Crystal record: Ni3CN (Cmcm)

Ni3CN was built from Cr3CN (Cmcm; itself a constructed crystal) by replacing Cr by Ni.

How was it computed?
PBEsol: plane-wave DFT (VASP), gave the structure
SevenNet-0: machine-learned potential, relaxed for itself
r2SCAN: meta-GGA DFT (VASP), at the PBEsol geometry
BEEF-vdW: plane-wave DFT (VASP), relaxed for itself

Computing times, on virtual CPUs of a shared Intel Xeon server
Method | k-points | One run
PBEsol (VASP) | 12×12×5 | not given
BEEF-vdW (VASP) | 12×12×5 | not given
r2SCAN (VASP) | 12×12×5 | not given
SevenNet-0 | n/a | under 1 s on 1 CPU
PBEsol+DMFT (w2dynamics) | 14×14×6 | 13 min on 8 CPUs
One run is the wall time to compute the 10-atom cell from scratch, at fixed geometry with those k-points, plus any analysis of its bands, orbitals and charges, which differs between methods. DMFT's k-points and times are for primitive cells, which can have fewer atoms, and one run covers its bands and all the iterations of its loop.

A machine-learned potential finds that this structure, once disturbed, distorts and gains at least 14 meV per atom. The properties listed below are for a state with no moment on Ni. The formation energy's elemental references include diamond-cubic C. Optical values are for the mean permittivity over polarisations, from direct transitions, broadened by 0.1 eV or more, and lack excitons, local fields and phonons. They have a k-mesh of their own (16×16×8), which can leave them a few per cent off. Free electrons have Gaussian fillings of 0.2 eV here, and an assumed damping of 0.1 eV. In tests on known metals, the reflectance of orange or red light was typically 5 points off, but up to 30 in coloured ones such as copper and gold. In tests on known crystals, the index and extinction at 193 nm were typically 0.1 off, and at times 0.6. BEEF-vdW is a GGA with nonlocal correlation for dispersion forces, fitted with surface chemistry in mind.

Where are the atoms?
The crystal is orthorhombic, Cmcm (No. 63), with a = 2.745 Å, b = 9.489 Å, c = 6.501 Å. Its sites are C 4c (0, 0.241, 1/4); N 4a (0, 0, 0); Ni 4c (0, 0.109, 3/4), 8f (0, 0.647, 0.070).

What does the calculation predict?
Property | Method and value
Formation energy (eV/atom) | PBEsol gives 0.334, SevenNet-0 gives 0.423, BEEF-vdW gives 0.479
Volume per atom (Å³) | PBEsol gives 8.47, SevenNet-0 gives 8.84, BEEF-vdW gives 8.94
Reflectance at 589 nm (%) | PBEsol gives 60.9, r2SCAN gives 61.5
Refractive index at 589 nm | PBEsol gives 3.18, r2SCAN gives 3.44
Extinction coefficient at 193 nm | PBEsol gives 1.65, r2SCAN gives 1.58
Bulk modulus (GPa) | SevenNet-0 gives 257

It has no band gap in PBEsol, and the states at the Fermi level are mainly Ni d. Dynamical mean-field theory (PBEsol+DMFT in w2dynamics; U = 8.9 eV and J = 0.93 eV on Ni d; a static U of 6 eV on N p) describes the paramagnet at 600 K. Such results depend on U and J, and some true Mott insulators stay metals. The paramagnet is a Fermi liquid. It has a mass enhancement of 1.3 and no large unscreened d moment.

What is known of its stability?
At 0 K, SevenNet-0 finds it unstable, with imaginary vibration at the zone centre (down to 120i cm⁻¹). In PBEsol it is unstable against its elements.